Relaxed surfaces of SiAl2As2Se2 (P-42m)

Miller indices refer to the conventional cell with roughly a = 5.4 Å, c = 11.0 Å. A slab's termination, or an adsorbate's site, needn't be the most stable one. Unless it was free, the lattice is the bulk crystal's, which may come from another functional.

A (001) slab (4 Al, 4 As, 4 Se and 2 Si atoms), relaxed in r2SCAN+rVV10 with the first 5 atoms held:
14
Lattice="5.3977 0 0 0 5.3977 0 0 0 23.4147" pbc="T T F"
Se 1.282 1.282 9.876
Se 4.116 4.116 9.876
Al 2.699 2.699 11.38
As 4.217 1.181 12.477
As 1.181 4.217 12.477
Se 4.074 1.324 6.952
Se 1.324 4.074 6.952
Al 2.699 0 8.318
Al 0 2.699 8.318
Si 2.699 0 13.994
Si 0 2.699 13.994
Al 2.699 2.699 14.232
As 1.258 1.258 15.471
As 4.14 4.14 15.471

A (100) slab (16 Al, 16 As, 16 Se and 8 Si atoms), relaxed in r2SCAN+rVV10 with the first 20 atoms held:
56
Lattice="10.7954 0 0 0 10.9989 0 0 0 24.7154" pbc="T T F"
Se 1.282 4.041 11.076
Se 6.68 4.041 11.076
Se 4.116 6.958 11.076
Se 9.514 6.958 11.076
As 4.217 1.441 11.177
As 9.614 1.441 11.177
As 1.181 9.558 11.177
As 6.579 9.558 11.177
Si 2.699 0 12.358
Si 8.097 0 12.358
Al 2.699 5.499 12.358
Al 8.097 5.499 12.358
As 1.181 1.441 13.539
As 6.579 1.441 13.539
As 4.217 9.558 13.539
As 9.614 9.558 13.539
Se 4.116 4.041 13.64
Se 9.514 4.041 13.64
Se 1.282 6.958 13.64
Se 6.68 6.958 13.64
Al 8.097 5.499 6.462
As 7.18 0.884 8.06
Se 4.219 3.967 8.145
Se 1.179 7.032 8.145
As 9.013 10.115 8.06
Se 9.536 4.042 8.219
Se 6.657 6.957 8.219
As 1.261 1.3 8.299
As 4.137 9.698 8.299
Si 2.699 0 9.551
Al 8.158 2.592 9.601
Al 2.762 2.834 9.593
Al 5.369 5.447 9.557
Al 0.029 5.551 9.557
Al 2.635 8.165 9.593
Al 8.035 8.407 9.601
Si 10.565 0.019 9.667
Si 5.628 10.98 9.667
Si 0.23 0.019 15.049
Si 5.167 10.98 15.049
Al 2.638 2.592 15.115
Al 8.033 2.834 15.123
Al 8.16 8.165 15.123
Al 2.76 8.407 15.115
Si 8.097 0 15.165
Al 5.427 5.447 15.159
Al 10.766 5.551 15.159
As 9.534 1.3 16.417
As 6.659 9.698 16.417
Se 1.26 4.042 16.496
Se 4.138 6.957 16.496
Se 6.577 3.967 16.571
Se 9.616 7.032 16.571
As 3.615 0.884 16.655
As 1.782 10.115 16.655
Al 2.699 5.499 18.253

A (101) slab (12 Al, 12 As, 12 Se and 6 Si atoms), relaxed in r2SCAN+rVV10 with the first 18 atoms held:
42
Lattice="5.3977 0 0 0 12.252 0 0 0 28.6612" pbc="T T F"
Al 0 1.37 11.38
Si 2.699 7.496 11.38
As 4.217 5.682 11.806
Se 1.282 11.689 12.01
Al 2.699 4.029 12.685
As 1.181 8.269 13.075
Se 4.116 2.055 13.295
Al 2.699 0.181 13.803
Si 0 6.307 13.803
Se 4.116 10.559 14.311
As 1.181 4.345 14.531
Al 2.699 8.585 14.921
Se 1.282 0.925 15.596
As 4.217 6.932 15.8
Si 2.699 5.118 16.226
Al 0 11.244 16.226
As 4.217 3.304 16.651
Se 1.282 9.311 16.856
As 3.69 8.69 7.335
Se 3.937 4.458 7.767
As 1.737 10.125 8.027
Al 2.986 6.556 8.256
Si 0.027 8.719 9.104
Se 4.17 0.773 9.409
Al 3.438 3.135 9.621
As 1.112 6.659 9.745
Al 2.761 10.999 10.074
Se 1.288 3.327 10.742
As 4.24 9.356 11.099
Al 2.654 1.643 17.541
As 1.384 5.726 18.143
Se 4.121 11.977 18.14
Si 5.266 3.915 18.663
Al 2.67 10.144 18.685
Se 4.09 8.219 19.156
As 1.072 1.935 19.379
Si 2.007 3.942 20.113
Al 2.782 6.385 20.168
Se 1.37 10.848 20.489
Al 0.472 8.742 20.658
As 4.266 4.471 20.751
Se 1.395 7.118 21.957

A (103) slab (16 Al, 16 As, 16 Se and 8 Si atoms), relaxed in r2SCAN+rVV10 with the first 21 atoms held:
56
Lattice="5.3977 0 0 0 19.5753 0 0 0 25.6032" pbc="T T F"
Si 2.699 1.715 10.575
Al 0 11.503 10.575
Se 1.282 13.494 10.985
As 4.217 3.501 11.103
Al 2.699 5.373 11.158
Se 4.116 7.39 11.606
As 1.181 16.993 11.753
Al 2.699 9.27 12.092
Si 0 19.058 12.092
As 1.181 1.547 12.43
Se 4.116 11.15 12.578
Al 2.699 13.167 13.026
As 4.217 15.039 13.08
Se 1.282 5.046 13.198
Al 0 7.037 13.608
Si 2.699 16.825 13.608
Se 1.282 9.029 14.018
As 4.217 18.612 14.136
Al 2.699 0.908 14.19
Se 4.116 2.925 14.639
As 1.181 12.527 14.786
As 4.615 4.345 6.923
As 4.185 8.21 7.111
Se 1.3 13.981 7.109
Se 1.373 17.957 7.859
Al 0.432 15.902 8.073
Si 4.31 6.271 8.308
As 1.5 1.927 8.544
Al 2.824 3.982 8.478
Se 4.133 11.819 8.539
Al 3.122 9.612 8.586
Al 2.657 13.719 8.985
Si 0.13 3.754 9.063
As 1.277 5.878 9.26
Se 4.021 15.607 9.582
Al 2.615 17.71 9.891
As 4.241 19.533 10.04
Se 1.265 9.44 10.153
Si 0.037 14.581 15.106
Al 2.629 4.743 15.233
As 1.207 16.638 15.505
Se 4.077 6.687 15.624
Al 2.588 8.597 16.129
As 3.975 10.594 16.05
Se 1.325 0.55 16.198
Si 2.66 12.475 16.625
Al 0.071 2.647 16.701
Al 3.025 16.198 17.029
Se 1.329 4.566 17.134
As 4.322 14.124 17.21
Si 0.273 10.354 17.532
Al 3.154 0.317 17.712
As 1.138 8.354 18.023
As 1.184 12.263 18.467
Se 3.809 17.813 18.488
Se 4.25 2.095 18.635
